Relaxed structures: Cmcm Nb2B3(010) on Pnma TiSi(210)

9 cells of Nb2B3(010) on 2 of TiSi(210), with [001] along [1-20]; the film is strained by +4.0% and +0.7% in the plane and −0.9% along its normal. The learned potential PET-MAD placed the film on the substrate, for up to three pairs of terminations. DFT then relaxed up to 6 Å on each side of the interface, with the rest of the substrate held and the rest of the film rigid, and the same atoms of each slab alone.

The interface (108 B, 72 Nb, 40 Si and 40 Ti atoms), relaxed in r2SCAN+rVV10:
260
Lattice="0 9.7399 0 -9.9762 0 0 0 0 43.2" pbc="T T F"
Si -9.239 1.668 6.63
Si -4.251 1.668 6.63
Si -8.221 6.538 6.629
Si -3.233 6.538 6.629
Ti -8.096 4.033 7.069
Ti -3.108 4.033 7.069
Ti -9.363 8.901 7.067
Ti -4.375 8.901 7.067
Si -5.653 3.433 7.342
Si -0.665 3.433 7.342
Si -6.817 8.303 7.341
Si -1.829 8.303 7.341
Ti -6.835 1.139 7.486
Ti -1.847 1.139 7.486
Ti -5.636 6.01 7.488
Ti -0.648 6.01 7.488
Si -9.316 4.338 9.212
Si -4.328 4.338 9.212
Si -8.144 9.208 9.211
Si -3.156 9.208 9.211
Ti -9.322 1.777 9.298
Ti -4.334 1.777 9.298
Ti -8.137 6.647 9.298
Ti -3.149 6.647 9.298
Ti -6.868 3.752 9.809
Ti -1.88 3.752 9.809
Ti -5.604 8.623 9.809
Ti -0.616 8.623 9.809
Si -6.733 1.203 9.988
Si -1.745 1.203 9.988
Si -5.738 6.073 9.989
Si -0.75 6.073 9.989
Si -8.204 2.121 11.604
Si -3.216 2.121 11.604
Si -9.254 6.991 11.604
Si -4.266 6.991 11.604
Ti -9.337 4.425 11.75
Ti -4.349 4.425 11.75
Ti -8.121 9.295 11.75
Ti -3.133 9.295 11.75
Ti -5.627 1.549 12.241
Ti -0.639 1.549 12.241
Ti -6.843 6.419 12.241
Ti -1.855 6.419 12.241
Si -0.693 8.722 12.314
Si -6.752 3.851 12.387
Si -1.779 3.858 12.431
Si -5.705 8.725 12.377
Si -8.244 4.796 13.978
Si -4.272 9.649 14.035
Si -9.255 9.658 13.997
Si -3.221 4.818 14.111
Ti -8.097 2.232 14.171
Ti -3.13 2.253 14.185
Ti -9.391 7.109 14.209
Ti -4.392 7.101 14.179
Ti -1.855 9.11 14.443
Ti -6.858 9.081 14.635
Si -0.676 1.678 14.743
Ti -5.648 4.238 14.72
Si -5.675 1.663 14.797
Ti -0.656 4.272 14.806
Si -6.856 6.524 14.757
Si -1.893 6.589 14.938
Ti -9.344 0.058 16.531
Si -9.269 2.588 16.491
Ti -8.18 4.872 16.458
Ti -4.331 0.008 16.569
Si -4.325 2.609 16.562
Si -8.247 7.425 16.673
Ti -3.137 4.887 16.788
Si -1.849 9.208 16.801
Ti -1.879 2.005 16.852
Ti -5.734 6.837 16.908
Ti -6.868 1.87 16.981
Ti -0.654 6.958 17.154
Si -6.766 9.156 17.171
Si -5.866 4.297 17.367
Si -0.564 4.344 17.613
Si -3.401 7.414 17.74
Nb -8.526 2.709 19.13
Nb -8.506 5.888 19.14
Nb -5.088 2.631 19.218
Nb -8.441 9.081 19.179
Nb -5.18 9.077 19.222
Nb -1.825 9.192 19.239
Nb -5.072 5.83 19.319
Nb -1.849 5.888 19.35
Nb -1.833 2.743 19.359
B -6.814 1.04 19.946
B -0.159 7.528 19.95
B -3.474 1.019 20.023
B -0.144 1.038 19.998
B -6.817 4.25 20.027
B -0.154 4.298 20.033
B -6.804 7.46 19.998
B -3.479 7.524 20.047
B -3.478 4.254 20.07
B -6.819 2.637 20.856
B -0.128 2.64 20.911
B -6.821 5.867 20.89
B -0.137 5.902 20.918
B -6.82 9.123 20.887
B -3.488 9.147 20.92
B -0.134 9.143 20.883
B -3.496 2.624 20.953
B -3.473 5.887 20.989
Nb -8.456 1.023 21.811
Nb -5.162 1.017 21.824
Nb -8.458 4.261 21.837
Nb -8.462 7.503 21.819
Nb -1.807 1.016 21.854
Nb -5.149 4.254 21.854
Nb -1.807 4.263 21.875
Nb -5.159 7.514 21.851
Nb -1.805 7.528 21.85
B -6.808 2.635 22.7
B -3.484 2.631 22.734
B -0.136 2.639 22.715
B -6.811 5.886 22.713
B -3.478 5.89 22.744
B -0.141 5.893 22.716
B -6.813 9.134 22.7
B -3.483 9.135 22.719
B -0.137 9.135 22.705
B -6.809 1.016 23.594
B -3.485 1.012 23.605
B -0.139 1.016 23.598
B -6.807 4.26 23.599
B -3.479 4.26 23.616
B -0.141 4.265 23.608
B -6.812 7.51 23.596
B -3.478 7.515 23.609
B -0.139 7.514 23.602
Nb -8.465 2.64 24.487
Nb -5.139 2.64 24.487
Nb -1.814 2.64 24.487
Nb -8.465 5.887 24.487
Nb -5.139 5.887 24.487
Nb -1.814 5.887 24.487
Nb -8.465 9.133 24.487
Nb -5.139 9.133 24.487
Nb -1.814 9.133 24.487
B -6.803 1.016 25.386
B -3.478 1.016 25.386
B -0.153 1.016 25.386
B -6.803 4.263 25.386
B -3.478 4.263 25.386
B -0.153 4.263 25.386
B -6.803 7.51 25.386
B -3.478 7.51 25.386
B -0.153 7.51 25.386
B -6.805 2.64 26.355
B -3.479 2.64 26.355
B -0.154 2.64 26.355
B -6.805 5.886 26.355
B -3.479 5.886 26.355
B -0.154 5.886 26.355
B -6.805 9.133 26.355
B -3.479 9.133 26.355
B -0.154 9.133 26.355
Nb -8.467 1.016 27.063
Nb -5.142 1.016 27.063
Nb -1.816 1.016 27.063
Nb -8.467 4.263 27.063
Nb -5.142 4.263 27.063
Nb -1.816 4.263 27.063
Nb -8.467 7.51 27.063
Nb -5.142 7.51 27.063
Nb -1.816 7.51 27.063
Nb -6.805 2.64 28.901
Nb -3.479 2.64 28.901
Nb -0.154 2.64 28.901
Nb -6.805 5.886 28.901
Nb -3.479 5.886 28.901
Nb -0.154 5.886 28.901
Nb -6.805 9.133 28.901
Nb -3.479 9.133 28.901
Nb -0.154 9.133 28.901
B -8.467 1.015 29.608
B -5.142 1.015 29.608
B -1.816 1.015 29.608
B -8.467 4.262 29.608
B -5.142 4.262 29.608
B -1.816 4.262 29.608
B -8.467 7.508 29.608
B -5.142 7.508 29.608
B -1.816 7.508 29.608
B -8.466 2.639 30.577
B -5.14 2.639 30.577
B -1.815 2.639 30.577
B -8.466 5.886 30.577
B -5.14 5.886 30.577
B -1.815 5.886 30.577
B -8.466 9.132 30.577
B -5.14 9.132 30.577
B -1.815 9.132 30.577
Nb -6.802 1.016 31.475
Nb -3.476 1.016 31.475
Nb -0.151 1.016 31.475
Nb -6.802 4.263 31.475
Nb -3.476 4.263 31.475
Nb -0.151 4.263 31.475
Nb -6.802 7.509 31.475
Nb -3.476 7.509 31.475
Nb -0.151 7.509 31.475
B -8.466 2.638 32.347
B -5.14 2.638 32.347
B -1.815 2.638 32.347
B -8.466 5.884 32.347
B -5.14 5.884 32.347
B -1.815 5.884 32.347
B -8.466 9.131 32.347
B -5.14 9.131 32.347
B -1.815 9.131 32.347
B -8.466 1.015 33.232
B -5.141 1.015 33.232
B -1.815 1.015 33.232
B -8.466 4.262 33.232
B -5.141 4.262 33.232
B -1.815 4.262 33.232
B -8.466 7.508 33.232
B -5.141 7.508 33.232
B -1.815 7.508 33.232
Nb -6.802 2.639 34.117
Nb -3.477 2.639 34.117
Nb -0.151 2.639 34.117
Nb -6.802 5.885 34.117
Nb -3.477 5.885 34.117
Nb -0.151 5.885 34.117
Nb -6.802 9.132 34.117
Nb -3.477 9.132 34.117
Nb -0.151 9.132 34.117
B -8.466 1.015 35.011
B -5.141 1.015 35.011
B -1.815 1.015 35.011
B -8.466 4.262 35.011
B -5.141 4.262 35.011
B -1.815 4.262 35.011
B -8.466 7.508 35.011
B -5.141 7.508 35.011
B -1.815 7.508 35.011
B -8.467 2.636 35.955
B -5.141 2.636 35.955
B -1.816 2.636 35.955
B -8.467 5.883 35.955
B -5.141 5.883 35.955
B -1.816 5.883 35.955
B -8.467 9.13 35.955
B -5.141 9.13 35.955
B -1.816 9.13 35.955
Nb -6.803 1.013 36.63
Nb -3.478 1.013 36.63
Nb -0.153 1.013 36.63
Nb -6.803 4.26 36.63
Nb -3.478 4.26 36.63
Nb -0.153 4.26 36.63
Nb -6.803 7.506 36.63
Nb -3.478 7.506 36.63
Nb -0.153 7.506 36.63

The strained slab of Cmcm Nb2B3(010) alone (108 B and 72 Nb atoms), relaxed in r2SCAN+rVV10:
180
Lattice="0 9.7399 0 -9.9762 0 0 0 0 30.72" pbc="T T F"
Nb -8.424 2.634 6.68
Nb -5.099 2.634 6.68
Nb -1.773 2.634 6.68
Nb -8.424 5.881 6.68
Nb -5.098 5.881 6.68
Nb -1.773 5.881 6.68
Nb -8.424 9.127 6.68
Nb -5.098 9.127 6.68
Nb -1.773 9.127 6.68
B -6.761 1.011 7.349
B -3.436 1.011 7.349
B -0.111 1.011 7.349
B -6.761 4.257 7.349
B -3.436 4.257 7.349
B -0.111 4.257 7.349
B -6.761 7.504 7.349
B -3.436 7.504 7.349
B -0.11 7.504 7.349
B -6.761 2.634 8.265
B -3.436 2.634 8.265
B -0.11 2.634 8.265
B -6.761 5.881 8.265
B -3.436 5.881 8.265
B -0.11 5.881 8.265
B -6.761 9.127 8.265
B -3.436 9.127 8.265
B -0.11 9.127 8.265
Nb -8.424 1.011 9.207
Nb -5.098 1.011 9.207
Nb -1.773 1.011 9.207
Nb -8.424 4.258 9.207
Nb -5.098 4.258 9.207
Nb -1.773 4.258 9.207
Nb -8.424 7.505 9.207
Nb -5.098 7.505 9.207
Nb -1.773 7.505 9.207
B -6.761 2.634 10.094
B -3.436 2.634 10.094
B -0.11 2.634 10.094
B -6.761 5.881 10.094
B -3.436 5.881 10.094
B -0.11 5.881 10.094
B -6.761 9.128 10.094
B -3.436 9.128 10.094
B -0.11 9.128 10.094
B -6.761 1.011 10.975
B -3.436 1.011 10.975
B -0.11 1.011 10.975
B -6.761 4.258 10.975
B -3.436 4.258 10.975
B -0.11 4.258 10.975
B -6.761 7.504 10.975
B -3.436 7.504 10.975
B -0.11 7.504 10.975
Nb -8.423 2.634 11.866
Nb -5.098 2.634 11.866
Nb -1.773 2.634 11.866
Nb -8.423 5.881 11.866
Nb -5.098 5.881 11.866
Nb -1.773 5.881 11.866
Nb -8.423 9.128 11.866
Nb -5.098 9.128 11.866
Nb -1.773 9.128 11.866
B -6.762 1.01 12.765
B -3.437 1.01 12.765
B -0.111 1.01 12.765
B -6.762 4.257 12.765
B -3.437 4.257 12.765
B -0.111 4.257 12.765
B -6.762 7.504 12.765
B -3.437 7.504 12.765
B -0.111 7.504 12.765
B -6.763 2.634 13.734
B -3.438 2.634 13.734
B -0.113 2.634 13.734
B -6.763 5.881 13.734
B -3.438 5.881 13.734
B -0.113 5.881 13.734
B -6.763 9.127 13.734
B -3.438 9.127 13.734
B -0.113 9.127 13.734
Nb -8.426 1.011 14.442
Nb -5.101 1.011 14.442
Nb -1.775 1.011 14.442
Nb -8.426 4.257 14.442
Nb -5.101 4.257 14.442
Nb -1.775 4.257 14.442
Nb -8.426 7.504 14.442
Nb -5.101 7.504 14.442
Nb -1.775 7.504 14.442
Nb -6.763 2.634 16.279
Nb -3.438 2.634 16.279
Nb -0.113 2.634 16.279
Nb -6.763 5.88 16.279
Nb -3.438 5.88 16.279
Nb -0.113 5.88 16.279
Nb -6.763 9.127 16.279
Nb -3.438 9.127 16.279
Nb -0.113 9.127 16.279
B -8.426 1.009 16.987
B -5.1 1.009 16.987
B -1.775 1.009 16.987
B -8.426 4.256 16.987
B -5.1 4.256 16.987
B -1.775 4.256 16.987
B -8.426 7.503 16.987
B -5.1 7.503 16.987
B -1.775 7.503 16.987
B -8.424 2.633 17.956
B -5.099 2.633 17.956
B -1.773 2.633 17.956
B -8.424 5.88 17.956
B -5.099 5.88 17.956
B -1.773 5.88 17.956
B -8.424 9.127 17.956
B -5.099 9.127 17.956
B -1.773 9.127 17.956
Nb -6.761 1.01 18.853
Nb -3.435 1.01 18.853
Nb -0.11 1.01 18.853
Nb -6.761 4.257 18.853
Nb -3.435 4.257 18.853
Nb -0.11 4.257 18.853
Nb -6.761 7.504 18.853
Nb -3.435 7.504 18.853
Nb -0.11 7.504 18.853
B -8.424 2.632 19.725
B -5.099 2.632 19.725
B -1.774 2.632 19.725
B -8.424 5.878 19.725
B -5.099 5.878 19.725
B -1.774 5.878 19.725
B -8.424 9.125 19.725
B -5.099 9.125 19.725
B -1.774 9.125 19.725
B -8.425 1.009 20.611
B -5.099 1.009 20.611
B -1.774 1.009 20.611
B -8.425 4.256 20.611
B -5.099 4.256 20.611
B -1.774 4.256 20.611
B -8.425 7.503 20.611
B -5.099 7.503 20.611
B -1.774 7.503 20.611
Nb -6.761 2.633 21.496
Nb -3.435 2.633 21.496
Nb -0.11 2.633 21.496
Nb -6.761 5.879 21.496
Nb -3.435 5.879 21.496
Nb -0.11 5.879 21.496
Nb -6.761 9.126 21.496
Nb -3.435 9.126 21.496
Nb -0.11 9.126 21.496
B -8.425 1.009 22.39
B -5.099 1.009 22.39
B -1.774 1.009 22.39
B -8.425 4.256 22.39
B -5.099 4.256 22.39
B -1.774 4.256 22.39
B -8.425 7.503 22.39
B -5.099 7.503 22.39
B -1.774 7.503 22.39
B -8.425 2.63 23.334
B -5.1 2.63 23.334
B -1.775 2.63 23.334
B -8.425 5.877 23.334
B -5.1 5.877 23.334
B -1.775 5.877 23.334
B -8.425 9.124 23.334
B -5.1 9.124 23.334
B -1.775 9.124 23.334
Nb -6.762 1.007 24.009
Nb -3.437 1.007 24.009
Nb -0.111 1.007 24.009
Nb -6.762 4.254 24.009
Nb -3.437 4.254 24.009
Nb -0.111 4.254 24.009
Nb -6.762 7.501 24.009
Nb -3.437 7.501 24.009
Nb -0.111 7.501 24.009
